Crystal record: Fr8ZrTiTe8 (Amm2)

This crystal was modelled from Fr4HfTe4 (I-42m; itself a constructed crystal) by replacing 50% of the Hf by Zr in an ordered pattern, then replacing Hf by Ti.

We optimised the atoms and lattice with plane-wave HSE06 in VASP, keeping the symmetry. We then ran the hybrid r2SCAN50 (VASP) on the result. For comparison we relaxed it with r2SCAN (VASP) and the machine-learned potential PET-MAD-S 1.6.

Computing times, on virtual CPUs of a shared Intel Xeon server
Method | k-points | One run
HSE06 (VASP) | 2×2×1 | 7.7 min on 16 CPUs
r2SCAN (VASP) | 3×3×2 | 5.4 min on 16 CPUs
r2SCAN50 (VASP) | 2×2×1 | 5.9 min on 12 CPUs
PET-MAD-S 1.6 | n/a | under 1 s on 1 CPU
One run is the wall time to compute the 18-atom cell from scratch, at fixed geometry with those k-points, plus any analysis of its bands, orbitals and charges, which differs between methods. Semilocal runs correct the energies, forces and stresses of HSE06 (VASP) for a coarse k-mesh, and a single run's time leaves them out.

Spin-orbit coupling is left out of the properties listed below, though the crystal holds Te. r2SCAN50 is a global hybrid on r2SCAN. r2SCAN50 typically makes a semiconductor's gap 2.2 eV too wide. The HSE06 k-mesh is coarse, which can put its gap about 0.1 eV off.

Method | Band gap (eV) | Formation energy (eV/atom) | Volume per atom (Å³) | Bulk modulus (GPa)
HSE06 | 2.61 | −1.122 | 53.29 | n/a
r2SCAN | 1.99 | −1.211 | 53.32 | n/a
PET-MAD-S 1.6 | n/a | −1.167 | 52.41 | 9
r2SCAN50 | 4.71 | n/a | n/a | n/a

In HSE06 the gap is direct; the valence edge is mainly Te p; the conduction edge is mainly Ti d.

At 0 K, PET-MAD-S 1.6 finds no imaginary vibration at the zone centre.

Orthorhombic, Amm2 (No. 38), with a = 11.096 Å, b = 11.128 Å, c = 15.537 Å
Te 4d (0, 0.3013, 0.3942), 4e (1/2, 0.1901, 0.4029), 4c (0.3096, 0, 0.6007), 4c (0.1994, 0, 0.1024)
Zr 2a (0, 0, 0.9985)
Ti 2b (1/2, 0, 0.5013)
Fr 4d (0, 0.3034, 0.1398), 4e (1/2, 0.1998, 0.1441), 4c (0.3045, 0, 0.8575), 4c (0.2004, 0, 0.3585)